Relaxed structures: R-3 YI3(0001) on Fm-3m GeTe(111)

2 cells of YI3(0001) on 6 of GeTe(111), with [1-210] along [1-21]; the film is strained by −3.0% and −3.0% in the plane and +1.8% along its normal. The learned potential PET-MAD placed the film on the substrate, for up to three pairs of terminations. DFT then relaxed up to 6 Å on each side of the interface, with the rest of the substrate held and the rest of the film rigid, and the same atoms of each slab alone.

The strained slab of R-3 YI3(0001) alone (36 I and 12 Y atoms), relaxed in r2SCAN+rVV10:
48
Lattice="0 7.2808 0 -12.6107 0 0 0 0 30.72" pbc="T T F"
I -8.443 2.467 6.526
I -4.256 2.493 6.526
I -0.022 2.496 6.526
I -10.563 6.136 6.526
I -6.323 6.133 6.525
I -2.139 6.104 6.529
Y -10.546 1.272 8.307
Y -6.343 1.269 8.312
Y -4.241 4.908 8.311
Y -0.037 4.911 8.314
I -4.255 0.048 10.093
I -0.017 0.05 10.097
I -8.445 0.078 10.095
I -10.562 3.691 10.098
I -6.325 3.685 10.096
I -2.137 3.715 10.097
I -0.037 2.45 13.553
I -8.474 2.51 13.551
I -4.212 2.494 13.557
I -10.518 6.134 13.557
I -6.343 6.09 13.553
I -2.169 6.151 13.551
Y -10.545 1.271 15.341
Y -4.239 4.911 15.341
Y -2.138 1.274 15.36
Y -8.443 4.915 15.36
I -4.208 0.035 17.147
I -8.466 0.051 17.141
I -0.032 0.09 17.145
I -10.514 3.675 17.147
I -6.337 3.731 17.145
I -2.161 3.692 17.141
I -8.431 2.485 20.626
I -4.241 2.461 20.624
I -0.053 2.492 20.624
I -10.546 6.101 20.624
I -6.359 6.133 20.624
I -2.125 6.125 20.626
Y -6.345 1.267 22.412
Y -2.141 1.266 22.408
Y -8.446 4.907 22.408
Y -0.04 4.907 22.412
I -8.427 0.039 24.195
I -0.054 0.047 24.192
I -4.238 0.075 24.195
I -10.543 3.715 24.195
I -6.359 3.687 24.192
I -2.121 3.68 24.195
